Relaxed crystal structures

LaThAl6 (P-6m2), relaxed in r2SCAN:
{"group": "P-6m2", "cell": {"a": 6.612, "c": 4.577}, "sites": [["La", "1a", 0, 0, 0], ["Th", "1d", "1/3", "2/3", 0.5], ["Al", "3j", 0.5287, 0.4713, 0], ["Al", "3k", 0.8042, 0.1958, 0.5]]}

SrLaAl6 (P-6m2), relaxed in r2SCAN:
{"group": "P-6m2", "cell": {"a": 6.823, "c": 4.585}, "sites": [["La", "1a", 0, 0, 0], ["Sr", "1d", "1/3", "2/3", 0.5], ["Al", "3j", 0.5335, 0.4665, 0], ["Al", "3k", 0.8013, 0.1987, 0.5]]}

LaAcAl6 (P-6m2), relaxed in r2SCAN:
{"group": "P-6m2", "cell": {"a": 6.878, "c": 4.582}, "sites": [["La", "1a", 0, 0, 0], ["Ac", "1d", "1/3", "2/3", 0.5], ["Al", "3j", 0.5353, 0.4647, 0], ["Al", "3k", 0.8007, 0.1993, 0.5]]}

SrLaAl6 (Amm2), relaxed in r2SCAN:
{"group": "Amm2", "cell": {"a": 4.46, "b": 4.389, "c": 18.968}, "sites": [["Sr", "2a", 0, 0, 0.103], ["La", "2b", 0.5, 0, 0.8913], ["Al", "2a", 0, 0, 0.3309], ["Al", "2a", 0, 0, 0.4648], ["Al", "2a", 0, 0, 0.7493], ["Al", "2b", 0.5, 0, 0.6693], ["Al", "2b", 0.5, 0, 0.5296], ["Al", "2b", 0.5, 0, 0.2509]]}

BaSrAl6 (Amm2), relaxed in r2SCAN:
{"group": "Amm2", "cell": {"a": 4.556, "b": 4.578, "c": 19.245}, "sites": [["Sr", "2a", 0, 0, 0.105], ["Ba", "2b", 0.5, 0, 0.889], ["Al", "2a", 0, 0, 0.3246], ["Al", "2a", 0, 0, 0.4672], ["Al", "2a", 0, 0, 0.7457], ["Al", "2b", 0.5, 0, 0.668], ["Al", "2b", 0.5, 0, 0.5312], ["Al", "2b", 0.5, 0, 0.2459]]}

BaSrAl6 (Pmma), relaxed in r2SCAN:
{"group": "Pmma", "cell": {"a": 4.561, "b": 4.566, "c": 19.259}, "sites": [["Ba", "2e", 0.25, 0, 0.1114], ["Sr", "2f", 0.25, 0.5, 0.6047], ["Al", "2e", 0.25, 0, 0.4686], ["Al", "2e", 0.25, 0, 0.3319], ["Al", "2e", 0.25, 0, 0.7455], ["Al", "2f", 0.25, 0.5, 0.9672], ["Al", "2f", 0.25, 0.5, 0.8247], ["Al", "2f", 0.25, 0.5, 0.2541]]}

BaSrAl6 (Pmm2), relaxed in r2SCAN:
{"group": "Pmm2", "cell": {"a": 4.543, "b": 4.605, "c": 19.218}, "sites": [["Ba", "1a", 0, 0, 0.147], ["Ba", "1d", 0.5, 0.5, 0.4391], ["Sr", "1b", 0, 0.5, 0.652], ["Sr", "1d", 0.5, 0.5, 0.8588], ["Al", "1b", 0, 0.5, -0.0006], ["Al", "1c", 0.5, 0, 0.0002], ["Al", "1d", 0.5, 0.5, 0.0768], ["Al", "1d", 0.5, 0.5, 0.2186], ["Al", "1b", 0, 0.5, 0.2958], ["Al", "1c", 0.5, 0, 0.295], ["Al", "1a", 0, 0, 0.3742], ["Al", "1a", 0, 0, 0.5162], ["Al", "1c", 0.5, 0, 0.5833], ["Al", "1c", 0.5, 0, 0.7197], ["Al", "1a", 0, 0, 0.7856], ["Al", "1a", 0, 0, 0.9221]]}

BaSrAl6 (Amm2), relaxed in BEEF-vdW:
{"group": "Amm2", "cell": {"a": 4.573, "b": 4.53, "c": 19.305}, "sites": [["Sr", "2a", 0, 0, 0.105], ["Ba", "2b", 0.5, 0, 0.8888], ["Al", "2a", 0, 0, 0.3252], ["Al", "2a", 0, 0, 0.4668], ["Al", "2a", 0, 0, 0.7454], ["Al", "2b", 0.5, 0, 0.6677], ["Al", "2b", 0.5, 0, 0.5312], ["Al", "2b", 0.5, 0, 0.2464]]}

BaLaAl6 (Pmma), relaxed in r2SCAN:
{"group": "Pmma", "cell": {"a": 4.522, "b": 4.485, "c": 19.101}, "sites": [["Ba", "2e", 0.25, 0, 0.1121], ["La", "2f", 0.25, 0.5, 0.6022], ["Al", "2e", 0.25, 0, 0.4689], ["Al", "2e", 0.25, 0, 0.3353], ["Al", "2e", 0.25, 0, 0.7417], ["Al", "2f", 0.25, 0.5, 0.9665], ["Al", "2f", 0.25, 0.5, 0.8214], ["Al", "2f", 0.25, 0.5, 0.2573]]}

BaAcAl6 (Pmma), relaxed in r2SCAN:
{"group": "Pmma", "cell": {"a": 4.52, "b": 4.679, "c": 19.048}, "sites": [["Ba", "2e", 0.25, 0, 0.1099], ["Ac", "2f", 0.25, 0.5, 0.6031], ["Al", "2e", 0.25, 0, 0.4673], ["Al", "2e", 0.25, 0, 0.3307], ["Al", "2e", 0.25, 0, 0.7474], ["Al", "2f", 0.25, 0.5, 0.9674], ["Al", "2f", 0.25, 0.5, 0.8236], ["Al", "2f", 0.25, 0.5, 0.2557]]}

Sc2Al6H (Imm2), relaxed in r2SCAN:
{"group": "Imm2", "cell": {"a": 8.148, "b": 5.82, "c": 5.868}, "sites": [["Sc", "4c", 0.2425, 0, 0], ["Al", "4c", 0.252, 0, 0.5014], ["Al", "4d", 0, 0.2665, 0.2598], ["Al", "4d", 0, 0.2539, 0.7405], ["H", "2a", 0, 0, 0.097]]}

BaAcAl6 (Pmm2), relaxed in r2SCAN:
{"group": "Pmm2", "cell": {"a": 4.533, "b": 4.659, "c": 19.098}, "sites": [["Ba", "1a", 0, 0, 0.148], ["Ba", "1d", 0.5, 0.5, 0.4396], ["Ac", "1b", 0, 0.5, 0.6539], ["Ac", "1d", 0.5, 0.5, 0.8596], ["Al", "1b", 0, 0.5, -0.0009], ["Al", "1c", 0.5, 0, 0.0023], ["Al", "1d", 0.5, 0.5, 0.0765], ["Al", "1d", 0.5, 0.5, 0.2191], ["Al", "1b", 0, 0.5, 0.2965], ["Al", "1c", 0.5, 0, 0.2948], ["Al", "1a", 0, 0, 0.3741], ["Al", "1a", 0, 0, 0.5168], ["Al", "1c", 0.5, 0, 0.5839], ["Al", "1c", 0.5, 0, 0.7202], ["Al", "1a", 0, 0, 0.7875], ["Al", "1a", 0, 0, 0.9237]]}

BaAcAl6H (Pm), relaxed in r2SCAN:
{"group": "Pm", "cell": {"a": 4.622, "b": 4.541, "c": 9.828, "beta": 103.19}, "sites": [["Ac", "1a", 0.103, 0, 0.206], ["Ba", "1b", 0.8976, 0.5, 0.7898], ["Al", "1a", 0.3383, 0, 0.6472], ["Al", "1a", 0.4468, 0, 0.9331], ["Al", "1a", 0.7609, 0, 0.4963], ["Al", "1b", 0.6663, 0.5, 0.3403], ["Al", "1b", 0.5626, 0.5, 0.071], ["Al", "1b", 0.2419, 0.5, 0.4929], ["H", "1a", 0.075, 0, 0.9395]]}

BaAcAl6 (Amm2), relaxed in r2SCAN:
{"group": "Amm2", "cell": {"a": 4.542, "b": 4.643, "c": 19.07}, "sites": [["Ac", "2a", 0, 0, 0.104], ["Ba", "2b", 0.5, 0, 0.8899], ["Al", "2a", 0, 0, 0.3223], ["Al", "2a", 0, 0, 0.4656], ["Al", "2a", 0, 0, 0.7454], ["Al", "2b", 0.5, 0, 0.6672], ["Al", "2b", 0.5, 0, 0.5306], ["Al", "2b", 0.5, 0, 0.2442]]}
